Relaxed structures from a DFT study of an adatom of N on free-standing monolayer InSe

They can include metastable forms and reference structures, such as a clean host or a free molecule. Learned potentials proposed many of the starting structures, and made any amorphous part.

A slab (In72NSe72, charge -2, net moment 1 μB), relaxed in r2SCAN+rVV10:
145
Lattice="24.0428 0 0 -12.0214 20.8217 0 0 0 21" pbc="T T F"
Se 3.97 2.345 7.038
Se -6.002 19.622 7.033
Se 7.988 2.3 7.114
Se 12.012 2.308 7.119
Se 16.031 2.31 7.134
Se 20.045 2.304 7.139
Se -1.998 5.785 7.12
Se 1.998 5.794 7.121
Se 6.007 5.783 7.118
Se 10.009 5.774 7.117
Se 14.018 5.776 7.119
Se 18.031 5.776 7.121
Se -4.004 9.26 7.109
Se 0.005 9.263 7.124
Se 4.016 9.272 7.114
Se 8.02 9.256 7.125
Se 12.019 9.252 7.128
Se 16.025 9.25 7.118
Se -6.013 12.733 7.125
Se -1.998 12.731 7.125
Se 2.019 12.737 7.126
Se 6.035 12.744 7.138
Se 10.031 12.739 7.136
Se 14.029 12.728 7.125
Se -4.004 16.189 7.123
Se 0.018 16.199 7.118
Se 4.036 16.21 7.14
Se -2.003 19.665 7.12
Se 2.016 19.671 7.133
Se 0.011 2.255 7.233
Se -8.056 16.231 7.215
Se 8.053 16.218 7.158
Se 6.044 19.673 7.156
Se 12.084 16.241 7.263
Se -10.039 19.675 7.301
Se 10.107 19.701 7.272
In 5.941 3.433 8.374
In 9.983 3.449 8.385
In -1.984 3.462 8.414
In 2.023 3.462 8.419
In 14.016 3.459 8.395
In 18.05 3.458 8.405
In -4.001 6.94 8.384
In 0.005 6.938 8.402
In 4.003 6.943 8.385
In 8.001 6.932 8.394
In 12.009 6.933 8.392
In 16.027 6.935 8.389
In -6.011 10.417 8.385
In -2.002 10.415 8.392
In 2.012 10.417 8.394
In 6.02 10.422 8.396
In 10.019 10.427 8.402
In 14.025 10.425 8.397
In -8.02 13.905 8.414
In -4.01 13.891 8.403
In 0.007 13.89 8.396
In 4.025 13.894 8.406
In 8.043 13.908 8.423
In 12.04 13.9 8.434
In -6.013 17.38 8.411
In -2.005 17.35 8.387
In 2.018 17.356 8.401
In 6.049 17.361 8.43
In -4.072 20.783 8.372
In -0.01 20.814 8.398
In 4.03 20.815 8.414
In 4.089 0.048 8.484
In 20.084 -0.001 8.457
In 10.049 17.375 8.494
In -9.987 17.424 8.693
In 0.07 0.003 8.764
In 5.888 3.367 11.164
In 9.962 3.437 11.168
In -2.003 3.488 11.19
In 2.004 3.487 11.213
In 14.006 3.455 11.179
In 18.045 3.456 11.189
In 0.002 6.943 11.188
In 7.982 6.908 11.176
In 12 6.924 11.175
In 16.021 6.931 11.172
In -4.01 6.952 11.167
In 4.012 6.951 11.168
In -6.008 10.406 11.168
In -2.003 10.417 11.177
In 2.014 10.418 11.179
In 6.022 10.421 11.18
In 10.011 10.415 11.186
In 14.02 10.417 11.182
In -4.012 13.888 11.188
In 0.007 13.892 11.181
In 4.025 13.894 11.19
In 8.045 13.908 11.211
In 12.039 13.915 11.211
In 16.03 13.871 11.192
In -6.006 17.361 11.206
In -2 17.354 11.171
In 2.017 17.357 11.185
In 6.052 17.362 11.217
In -4.158 20.773 11.161
In -0.039 20.81 11.181
In 4.025 20.813 11.198
In 8.102 20.815 11.238
In 10.078 17.389 11.274
In -8.5 20.561 11.257
In -9.825 17.677 11.555
In 0.413 0.031 11.651
Se 7.958 2.282 12.42
Se 11.992 2.309 12.446
Se 5.985 5.736 12.424
Se 9.998 5.758 12.443
Se 14.013 5.775 12.446
Se 18.027 5.788 12.443
Se 8.008 9.232 12.448
Se 12.016 9.236 12.447
Se 16.029 9.243 12.443
Se -4.007 9.26 12.449
Se 0.005 9.273 12.449
Se -6.149 19.664 12.444
Se -2.06 19.67 12.424
Se 3.931 2.209 12.452
Se 16.017 2.317 12.456
Se 20.034 2.334 12.485
Se -2.024 5.829 12.457
Se 2.021 5.838 12.463
Se 4.02 9.27 12.451
Se -5.993 12.692 12.457
Se -1.993 12.728 12.451
Se 2.013 12.734 12.453
Se 6.024 12.73 12.46
Se 10.025 12.708 12.476
Se 14.032 12.701 12.478
Se -7.885 16.092 12.537
Se -3.97 16.192 12.461
Se 0.013 16.203 12.454
Se 4.018 16.204 12.465
Se 8.027 16.197 12.507
Se 12.07 16.184 12.48
Se 1.99 19.672 12.453
Se 6.025 19.678 12.48
Se 10.068 19.69 12.526
Se -0.026 2.52 12.556
N -10.906 20.404 13.648
Se -10.033 18.923 13.967

A slab (In72NSe72, charge -2, net moment 1 μB), relaxed in r2SCAN+rVV10:
145
Lattice="24.0428 0 0 -12.0214 20.8217 0 0 0 21" pbc="T T F"
Se 12 2.32 7.424
Se 16.015 2.321 7.422
Se 9.998 5.788 7.445
Se 14.004 5.796 7.42
Se 18.019 5.793 7.422
Se -4.001 9.253 7.417
Se 12.008 9.269 7.445
Se 16.012 9.27 7.423
Se -6.002 12.727 7.423
Se -1.989 12.714 7.439
Se 0.017 16.186 7.439
Se -2.003 19.657 7.425
Se 2.006 19.66 7.417
Se 3.974 2.288 7.54
Se 7.983 2.313 7.466
Se 20.028 2.317 7.458
Se 1.996 5.739 7.512
Se -1.999 5.771 7.453
Se 5.996 5.762 7.486
Se 0.012 9.229 7.462
Se 4.013 9.235 7.467
Se 8.014 9.255 7.466
Se 2.022 12.713 7.452
Se 6.03 12.729 7.467
Se 10.03 12.749 7.487
Se 14.01 12.752 7.465
Se -8.013 16.212 7.495
Se -4.001 16.191 7.457
Se 4.035 16.196 7.463
Se 8.051 16.224 7.514
Se 12.028 16.237 7.54
Se -6.027 19.655 7.496
Se 6.023 19.666 7.453
Se -0.01 2.232 7.653
Se -10.053 19.684 7.686
Se 10.081 19.714 7.654
In 12.023 0 8.69
In 16.026 0.004 8.697
In 9.998 3.469 8.717
In 14.008 3.478 8.692
In 18.018 3.479 8.708
In 8 6.937 8.74
In 12.006 6.95 8.71
In 20.03 6.94 8.698
In 16.013 6.952 8.692
In -6.009 10.409 8.689
In -2 10.398 8.712
In 2.01 10.4 8.734
In 6.01 10.411 8.739
In 10.015 10.426 8.741
In 14.015 10.429 8.717
In -8.001 13.881 8.721
In -3.998 13.87 8.715
In 0.013 13.873 8.717
In 4.02 13.88 8.735
In -1.989 17.349 8.715
In 2.017 17.355 8.713
In -4.002 20.81 8.722
In 20.011 0.024 8.78
In 5.983 3.449 8.783
In 22.006 3.477 8.779
In -0.007 6.919 8.76
In 3.997 6.924 8.761
In 8.023 13.899 8.761
In 12.026 13.917 8.783
In -5.997 17.343 8.769
In 6.027 17.369 8.76
In 1.994 3.448 8.854
In -9.996 17.328 8.883
In 10.033 17.372 8.857
In -7.986 20.815 8.881
In -12.002 20.809 9.119
In 12.036 0.003 11.476
In 15.991 0.011 11.483
In 9.995 3.47 11.505
In 13.999 3.484 11.479
In 17.997 3.491 11.495
In 3.999 6.928 11.548
In 7.996 6.933 11.528
In 12.003 6.951 11.498
In 16.003 6.957 11.479
In 20.008 6.966 11.483
In -1.998 10.395 11.501
In 2.012 10.402 11.522
In 6.012 10.411 11.526
In 10.017 10.432 11.528
In 14.014 10.431 11.504
In 18.038 10.395 11.474
In -7.964 13.828 11.502
In -3.98 13.85 11.504
In 0.02 13.869 11.504
In 4.019 13.878 11.522
In 8.021 13.895 11.548
In -1.962 17.344 11.504
In 2.021 17.354 11.502
In -3.939 20.805 11.503
In 19.933 0.031 11.556
In 1.955 3.44 11.641
In 5.958 3.422 11.572
In 21.963 3.54 11.555
In -0.013 6.927 11.55
In 12.038 13.955 11.572
In -5.939 17.31 11.558
In 6.016 17.369 11.551
In 10.022 17.41 11.644
In -9.872 17.336 11.682
In -7.932 20.709 11.681
In 23.979 0.032 11.957
Se 8.02 2.294 12.795
Se 12.012 2.314 12.76
Se 15.989 2.328 12.759
Se 19.958 2.359 12.819
Se 1.999 5.809 12.843
Se 6.007 5.769 12.814
Se 10.015 5.782 12.785
Se 14.009 5.793 12.762
Se 17.999 5.811 12.759
Se -2.068 5.863 12.819
Se -4.016 9.262 12.773
Se 0.002 9.259 12.794
Se 4.013 9.255 12.807
Se 8.017 9.253 12.798
Se 12.021 9.257 12.785
Se 16.023 9.263 12.759
Se -5.966 12.67 12.783
Se -1.975 12.703 12.779
Se 2.015 12.717 12.792
Se 6.013 12.718 12.807
Se 10.031 12.737 12.814
Se 14.044 12.729 12.794
Se -3.92 16.145 12.796
Se 0.034 16.18 12.779
Se 4.003 16.19 12.795
Se 7.991 16.186 12.843
Se -1.937 19.654 12.783
Se 1.99 19.668 12.773
Se 5.906 19.681 12.819
Se 3.983 2.278 12.884
Se -0.134 2.518 12.931
Se -7.857 16.052 12.858
Se 12.044 16.238 12.885
Se -5.815 19.602 12.858
Se 9.768 19.68 12.932
Se -9.498 19.365 13.338
N -11.015 20.222 13.583

A slab (In72NSe72, net moment 1 μB), relaxed in r2SCAN+rVV10:
145
Lattice="24.0428 0 0 -12.0214 20.8217 0 0 0 21" pbc="T T F"
Se 0.157 2.26 7.6
Se 19.879 2.263 7.607
Se 8.021 2.311 7.828
Se 12.015 2.311 7.828
Se -2.004 5.799 7.831
Se 2.022 5.779 7.84
Se 6.021 5.789 7.826
Se 10.018 5.787 7.834
Se 14.014 5.789 7.827
Se 18.014 5.781 7.838
Se -4.007 9.239 7.836
Se 0 9.239 7.836
Se 4.013 9.257 7.834
Se 8.017 9.263 7.833
Se 12.018 9.263 7.833
Se 16.023 9.258 7.835
Se -6.01 12.718 7.833
Se -2.003 12.713 7.834
Se 2.003 12.718 7.833
Se 6.015 12.736 7.836
Se 10.018 12.738 7.835
Se 14.021 12.736 7.836
Se -8.013 16.194 7.836
Se -4.006 16.187 7.834
Se -0.001 16.187 7.834
Se 4.006 16.194 7.835
Se 8.019 16.214 7.831
Se 12.017 16.213 7.831
Se -10.014 19.663 7.838
Se -6.002 19.66 7.828
Se -2.003 19.661 7.836
Se 1.995 19.66 7.828
Se 6.007 19.664 7.84
Se 4.021 2.316 7.868
Se 16.013 2.316 7.863
Se 10.019 19.722 7.89
In 22.04 3.316 8.627
In 8.015 -0.001 9.109
In 12.021 -0.001 9.109
In 0.019 0.081 9.113
In 20.018 0.08 9.112
In 1.98 3.455 9.1
In 6.033 3.479 9.112
In 10.017 3.47 9.108
In 14.003 3.479 9.111
In 18.049 3.459 9.1
In 0.023 6.929 9.112
In 4.027 6.945 9.11
In 8.018 6.95 9.108
In 16.009 6.945 9.109
In 20.011 6.93 9.112
In 12.017 6.95 9.108
In -2.003 10.402 9.109
In 2.006 10.407 9.108
In 6.016 10.422 9.109
In 10.018 10.425 9.109
In 14.02 10.422 9.109
In 18.03 10.407 9.108
In -8.012 13.883 9.11
In -4.006 13.875 9.109
In 0 13.875 9.109
In 4.005 13.883 9.109
In 8.018 13.902 9.109
In 12.018 13.902 9.109
In -2.004 17.346 9.109
In 2.001 17.35 9.109
In -10.017 17.36 9.111
In -6.008 17.35 9.109
In 6.01 17.357 9.111
In 10.019 17.376 9.11
In -8.009 20.803 9.112
In 4 20.805 9.111
N 22.047 2.39 10.498
In 8.015 -0.001 11.894
In 12.021 -0.001 11.894
In 0.019 0.082 11.89
In 20.019 0.081 11.887
In 1.981 3.455 11.903
In 6.033 3.479 11.891
In 10.018 3.47 11.893
In 14.003 3.479 11.891
In 18.048 3.458 11.903
In 0.024 6.93 11.889
In 4.027 6.944 11.893
In 8.018 6.949 11.893
In 16.009 6.945 11.893
In 20.01 6.929 11.89
In 12.017 6.95 11.893
In -2.003 10.402 11.893
In 2.006 10.407 11.894
In 6.016 10.422 11.894
In 10.018 10.425 11.894
In 14.02 10.422 11.894
In 18.031 10.407 11.894
In -8.012 13.883 11.894
In -4.006 13.875 11.894
In -0.001 13.875 11.894
In 4.005 13.883 11.894
In 8.018 13.902 11.895
In 12.019 13.902 11.895
In -2.003 17.346 11.894
In 2.001 17.35 11.895
In -10.017 17.36 11.895
In -6.008 17.35 11.895
In 6.009 17.359 11.894
In 10.019 17.375 11.891
In -8.009 20.803 11.894
In 4.001 20.805 11.894
In 22.041 3.321 12.365
Se 4.022 2.318 13.136
Se 16.013 2.317 13.14
Se 10.018 19.723 13.112
Se 8.022 2.312 13.175
Se 12.015 2.312 13.174
Se -2.004 5.8 13.17
Se 2.021 5.78 13.163
Se 6.022 5.789 13.176
Se 10.018 5.787 13.167
Se 14.014 5.789 13.175
Se 18.014 5.781 13.165
Se -4.007 9.239 13.166
Se 0 9.239 13.166
Se 4.013 9.257 13.168
Se 8.017 9.263 13.169
Se 12.019 9.263 13.169
Se 16.023 9.257 13.168
Se -6.009 12.717 13.169
Se -2.003 12.713 13.168
Se 2.003 12.718 13.169
Se 6.015 12.735 13.168
Se 10.018 12.737 13.169
Se 14.021 12.735 13.168
Se -8.012 16.193 13.168
Se -4.005 16.186 13.169
Se -0.001 16.187 13.169
Se 4.005 16.194 13.169
Se 8.019 16.214 13.173
Se 12.017 16.213 13.174
Se -10.014 19.664 13.168
Se -6.001 19.66 13.176
Se -2.003 19.661 13.167
Se 1.995 19.66 13.176
Se 6.008 19.666 13.164
Se 0.154 2.263 13.4
Se 19.883 2.266 13.391

A slab (In72NSe72, net moment 1 μB), relaxed in HSE06:
145
Lattice="24.2335 0 0 -12.1167 20.9868 0 0 0 21" pbc="T T F"
Se 0.152 2.279 7.621
Se 20.045 2.279 7.624
Se 8.084 2.327 7.839
Se 12.11 2.327 7.839
Se -2.019 5.85 7.824
Se 6.068 5.832 7.838
Se 10.097 5.83 7.845
Se 14.127 5.832 7.838
Se -4.039 9.31 7.85
Se 0 9.31 7.849
Se 4.044 9.328 7.844
Se 8.08 9.333 7.844
Se 12.114 9.334 7.844
Se 16.15 9.328 7.844
Se -6.058 12.817 7.845
Se -2.02 12.812 7.845
Se 2.019 12.817 7.844
Se 6.062 12.833 7.846
Se 10.097 12.835 7.845
Se 14.132 12.833 7.846
Se -8.076 16.32 7.845
Se -4.038 16.313 7.845
Se -0.001 16.313 7.844
Se 4.037 16.32 7.845
Se 8.082 16.338 7.843
Se 12.113 16.338 7.843
Se -10.094 19.819 7.85
Se -6.05 19.814 7.839
Se -2.02 19.814 7.845
Se 2.011 19.814 7.839
Se 4.055 2.331 7.87
Se 16.14 2.331 7.868
Se 2.035 5.822 7.855
Se 18.16 5.822 7.854
Se 6.056 19.819 7.85
Se 10.098 19.87 7.895
In 22.216 3.359 8.611
In 0.015 0.074 9.103
In 20.181 0.073 9.103
In 2.005 3.478 9.09
In 6.078 3.502 9.1
In 10.097 3.496 9.097
In 14.116 3.502 9.1
In 18.188 3.479 9.09
In 0.019 6.98 9.102
In 4.058 6.998 9.099
In 8.081 7.002 9.097
In 12.113 7.002 9.097
In 16.137 6.998 9.098
In 20.176 6.98 9.102
In -2.019 10.483 9.099
In 2.022 10.488 9.098
In 6.063 10.501 9.098
In 10.097 10.504 9.098
In 14.131 10.501 9.098
In 18.172 10.488 9.098
In -8.076 13.991 9.098
In -4.038 13.983 9.098
In -0.001 13.983 9.098
In 4.037 13.991 9.098
In 8.081 14.008 9.098
In 12.114 14.008 9.098
In -10.095 17.495 9.099
In -6.056 17.484 9.097
In -2.02 17.482 9.098
In 2.017 17.484 9.097
In 6.056 17.494 9.099
In 10.098 17.51 9.101
In -8.072 20.969 9.099
In -4.038 20.983 9.097
In -0.001 20.982 9.097
In 4.033 20.969 9.099
N 22.221 2.503 10.503
In 0.014 0.075 11.896
In 20.181 0.073 11.895
In 2.005 3.478 11.908
In 6.079 3.502 11.895
In 10.097 3.496 11.896
In 14.116 3.502 11.894
In 18.188 3.479 11.907
In 0.019 6.981 11.896
In 4.058 6.998 11.897
In 8.082 7.002 11.897
In 12.113 7.002 11.897
In 16.136 6.999 11.896
In 20.176 6.981 11.896
In -2.019 10.483 11.897
In 2.022 10.488 11.897
In 6.063 10.501 11.897
In 10.097 10.504 11.897
In 14.131 10.501 11.897
In 18.172 10.488 11.897
In -8.076 13.991 11.897
In -4.038 13.983 11.897
In -0.001 13.983 11.897
In 4.037 13.991 11.897
In 8.081 14.008 11.898
In 12.114 14.008 11.898
In -10.095 17.495 11.897
In -6.056 17.484 11.898
In -2.02 17.482 11.897
In 2.017 17.484 11.897
In 6.056 17.494 11.897
In 10.098 17.51 11.896
In -8.072 20.969 11.896
In -4.038 20.983 11.897
In -0.001 20.983 11.897
In 4.033 20.969 11.896
In 22.215 3.359 12.395
Se 4.056 2.331 13.126
Se 16.139 2.331 13.126
Se 2.036 5.822 13.142
Se 10.097 5.83 13.149
Se 18.159 5.823 13.142
Se -4.04 9.312 13.147
Se 0.001 9.312 13.147
Se 6.062 12.833 13.149
Se 14.133 12.832 13.149
Se -0.001 16.313 13.15
Se -10.094 19.819 13.147
Se -2.019 19.814 13.149
Se 6.055 19.819 13.145
Se 10.098 19.87 13.104
Se 8.085 2.327 13.155
Se 12.11 2.327 13.155
Se 6.068 5.832 13.156
Se 14.126 5.832 13.156
Se -2.019 5.852 13.176
Se 4.044 9.328 13.151
Se 8.08 9.333 13.151
Se 12.114 9.333 13.15
Se 16.15 9.328 13.151
Se -6.058 12.817 13.151
Se -2.019 12.812 13.151
Se 2.019 12.817 13.151
Se 10.097 12.835 13.15
Se -8.076 16.32 13.15
Se -4.037 16.313 13.15
Se 4.037 16.32 13.15
Se 8.082 16.338 13.153
Se 12.113 16.338 13.154
Se -6.05 19.814 13.156
Se 2.011 19.814 13.155
Se 0.154 2.278 13.379
Se 20.043 2.278 13.376

A slab (In72NSe72, charge +1, net moment 2 μB), relaxed in HSE06:
145
Lattice="24.2335 0 0 -12.1167 20.9868 0 0 0 21" pbc="T T F"
Se 10.102 19.817 7.18
Se 4.052 2.334 7.423
Se 8.083 2.33 7.449
Se 12.116 2.33 7.447
Se 16.148 2.335 7.42
Se 0.01 2.357 7.373
Se 20.192 2.357 7.373
Se -2.016 5.849 7.398
Se 2.027 5.829 7.434
Se 6.064 5.828 7.448
Se 14.136 5.829 7.447
Se 18.174 5.829 7.433
Se -4.038 9.33 7.43
Se 0.005 9.329 7.43
Se 4.044 9.323 7.444
Se 8.081 9.322 7.448
Se 12.12 9.322 7.448
Se 16.156 9.324 7.444
Se -6.053 12.819 7.431
Se -2.017 12.823 7.433
Se 2.019 12.818 7.43
Se 6.061 12.817 7.434
Se 10.101 12.812 7.423
Se 14.139 12.818 7.435
Se -8.056 16.309 7.401
Se -4.032 16.32 7.432
Se -0.003 16.319 7.431
Se 4.022 16.309 7.398
Se 8.059 16.3 7.372
Se 12.143 16.299 7.372
Se -10.065 19.809 7.373
Se -6.052 19.82 7.435
Se -2.017 19.821 7.445
Se 2.018 19.82 7.433
Se 6.034 19.809 7.373
Se 10.1 5.827 7.454
In 10.101 17.522 8.472
In 8.116 20.963 8.473
In 12.088 20.964 8.474
In -2.016 3.521 8.627
In -10.073 17.474 8.629
In 6.039 17.472 8.627
In 4.05 0.006 8.67
In 8.083 -0.001 8.7
In 12.117 -0.001 8.699
In 16.15 0.007 8.666
In 2.035 3.497 8.669
In 6.067 3.498 8.698
In 10.1 3.497 8.707
In 14.132 3.499 8.696
In 18.165 3.497 8.666
In -4.035 7 8.676
In 0.002 7 8.676
In 4.045 6.994 8.699
In 8.082 6.992 8.707
In 12.118 6.992 8.707
In 16.155 6.994 8.698
In -6.055 10.491 8.692
In -2.017 10.492 8.687
In 2.022 10.491 8.691
In 6.062 10.487 8.699
In 10.1 10.483 8.698
In 14.139 10.487 8.7
In -8.069 13.985 8.678
In -4.035 13.987 8.688
In 0.001 13.987 8.687
In 4.035 13.985 8.676
In 8.085 13.977 8.669
In 12.116 13.977 8.67
In -6.05 17.482 8.679
In -2.017 17.485 8.692
In 2.016 17.481 8.676
In 10.1 17.544 11.285
In 8.132 20.954 11.286
In 12.068 20.955 11.287
In -2.016 3.505 11.421
In -10.086 17.481 11.423
In 6.052 17.481 11.42
In 4.017 0.005 11.471
In 16.183 0.006 11.468
In 2.017 3.468 11.47
In 6.059 3.494 11.5
In 10.1 3.494 11.508
In 14.14 3.494 11.498
In 18.183 3.468 11.468
In -4.032 6.989 11.476
In -0.001 6.989 11.476
In 4.037 6.985 11.5
In 8.08 6.993 11.508
In 12.12 6.994 11.507
In 16.162 6.986 11.499
In -6.056 10.491 11.491
In -2.017 10.489 11.487
In 2.022 10.491 11.49
In 6.065 10.498 11.5
In 10.1 10.493 11.499
In 14.135 10.498 11.501
In -8.076 13.993 11.478
In -4.038 13.989 11.488
In 0.004 13.989 11.487
In 4.042 13.993 11.476
In 8.101 14.007 11.47
In 12.1 14.007 11.471
In -6.061 17.485 11.479
In -2.017 17.486 11.492
In 2.027 17.484 11.476
In -4.045 20.984 11.501
In 0.011 20.984 11.5
N 10.101 19.817 12.079
Se 20.248 2.226 12.649
Se 6.175 19.825 12.649
Se -0.048 2.226 12.651
Se 4.022 2.318 12.743
Se 16.177 2.318 12.741
Se -2.017 5.796 12.724
Se 2.002 5.792 12.73
Se 18.198 5.792 12.728
Se -4.035 9.314 12.739
Se 0.002 9.314 12.739
Se 4.041 9.325 12.747
Se 16.159 9.324 12.747
Se -6.064 12.828 12.74
Se -2.016 12.822 12.74
Se 2.031 12.828 12.739
Se 10.1 12.845 12.742
Se 6.081 12.858 12.73
Se 14.119 12.857 12.732
Se -8.102 16.336 12.726
Se -4.045 16.325 12.741
Se 0.013 16.325 12.739
Se 4.068 16.335 12.723
Se 8.144 16.417 12.65
Se 12.055 16.417 12.652
Se -10.209 19.826 12.651
Se -6.096 19.818 12.733
Se -2.016 19.818 12.748
Se 2.063 19.818 12.729
Se 8.073 2.326 12.757
Se 12.127 2.326 12.756
Se 6.055 5.822 12.757
Se 10.1 5.827 12.761
Se 14.145 5.822 12.756
Se 8.081 9.333 12.757
Se 12.118 9.333 12.757
Se 10.101 19.813 13.82

A slab (In72NSe72, charge +1), relaxed in HSE06:
145
Lattice="24.2335 0 0 -12.1167 20.9868 0 0 0 21" pbc="T T F"
Se 20.181 2.408 7.538
Se -0.018 2.329 7.587
Se 4.02 2.321 7.625
Se 8.062 2.325 7.626
Se 12.102 2.331 7.613
Se 16.14 2.352 7.583
Se 2.015 5.808 7.627
Se 6.045 5.811 7.625
Se 10.082 5.819 7.609
Se 14.126 5.836 7.584
Se -2.01 5.862 7.584
Se 18.173 5.88 7.563
Se 0.022 9.342 7.602
Se 4.043 9.31 7.623
Se 8.072 9.308 7.609
Se 12.117 9.318 7.586
Se 16.168 9.349 7.568
Se -4.017 9.353 7.591
Se -6.027 12.836 7.591
Se -1.986 12.842 7.604
Se 2.048 12.834 7.614
Se 6.072 12.81 7.611
Se 10.109 12.802 7.586
Se 14.162 12.82 7.573
Se -8.042 16.315 7.583
Se -4.004 16.332 7.603
Se 0.035 16.337 7.615
Se 4.068 16.328 7.604
Se 8.109 16.296 7.592
Se 12.151 16.295 7.57
Se -10.085 19.798 7.578
Se -6.052 19.821 7.616
Se -2.007 19.829 7.626
Se 2.033 19.832 7.622
Se 6.072 19.826 7.604
Se 10.082 19.784 7.555
In 20.226 0.063 8.707
In 16.167 0.027 8.825
In -2.022 3.538 8.822
In 14.113 3.517 8.848
In 18.145 3.559 8.802
In -4.034 7.025 8.836
In 12.104 6.993 8.848
In 16.14 7.026 8.822
In -6.047 10.505 8.84
In 10.099 10.47 8.849
In 14.141 10.489 8.829
In -8.055 13.984 8.839
In 12.138 13.956 8.828
In 10.136 17.445 8.814
In -10.064 17.461 8.829
In 6.096 17.469 8.832
In 12.114 20.965 8.773
In 12.121 0.01 8.879
In 2 3.479 8.878
In 6.042 3.486 8.884
In 10.08 3.496 8.873
In 0.011 7.017 8.858
In 4.033 6.981 8.883
In 8.066 6.981 8.872
In -1.996 10.511 8.855
In 2.037 10.501 8.87
In 6.063 10.476 8.872
In -4.01 13.999 8.855
In 0.029 14.001 8.867
In 4.065 13.99 8.867
In 8.1 13.955 8.856
In -6.03 17.482 8.854
In -1.992 17.493 8.871
In 2.05 17.492 8.868
In -8.079 20.972 8.862
In -4.036 20.983 8.88
In 19.991 0.454 11.487
In 16.146 0.082 11.632
In 14.098 3.528 11.649
In -2.036 3.568 11.622
In 18.076 3.668 11.601
In -4.036 7.04 11.637
In 12.097 6.994 11.648
In 16.118 7.058 11.621
In -6.045 10.508 11.64
In 10.097 10.463 11.649
In 14.141 10.483 11.628
In 12.161 13.91 11.627
In -8.047 13.977 11.64
In 10.282 17.346 11.623
In -10.039 17.433 11.629
In 6.158 17.457 11.621
In 12.008 20.841 11.559
In 12.131 0.014 11.681
In 1.946 3.421 11.682
In 6.022 3.475 11.685
In 10.072 3.494 11.674
In 0.013 7.021 11.656
In 4.018 6.962 11.684
In 8.059 6.976 11.672
In -1.991 10.516 11.655
In 2.042 10.507 11.67
In 6.064 10.477 11.673
In -4.004 14.001 11.655
In 0.04 14.008 11.667
In 4.083 14.003 11.669
In 8.124 13.965 11.657
In -6.021 17.481 11.653
In -1.979 17.495 11.67
In 2.078 17.501 11.666
In -8.118 20.959 11.663
In -4.045 20.981 11.681
N 10.45 19.419 12.374
Se 6.215 19.854 12.844
Se -0.142 2.182 12.858
Se 3.986 2.293 12.929
Se 8.056 2.323 12.934
Se 12.112 2.345 12.926
Se 16.154 2.387 12.898
Se 20.094 2.581 12.927
Se 1.978 5.772 12.914
Se 6.041 5.807 12.936
Se 10.09 5.826 12.921
Se -2.018 5.865 12.903
Se 14.134 5.852 12.898
Se 18.14 5.935 12.899
Se 0.019 9.343 12.92
Se 4.04 9.308 12.924
Se 8.083 9.311 12.922
Se 12.127 9.322 12.899
Se -4.021 9.355 12.9
Se 16.16 9.357 12.901
Se -6.028 12.832 12.902
Se -1.984 12.844 12.914
Se 2.062 12.846 12.922
Se 6.096 12.827 12.917
Se 10.131 12.796 12.906
Se 14.176 12.797 12.9
Se 12.229 16.217 12.924
Se -8.034 16.306 12.907
Se -4.002 16.33 12.917
Se 0.058 16.346 12.921
Se 8.184 16.334 12.887
Se 4.128 16.361 12.909
Se -10.191 19.772 12.868
Se -6.084 19.809 12.914
Se -2.001 19.826 12.928
Se 2.09 19.845 12.919
Se 9.177 19.87 13.462
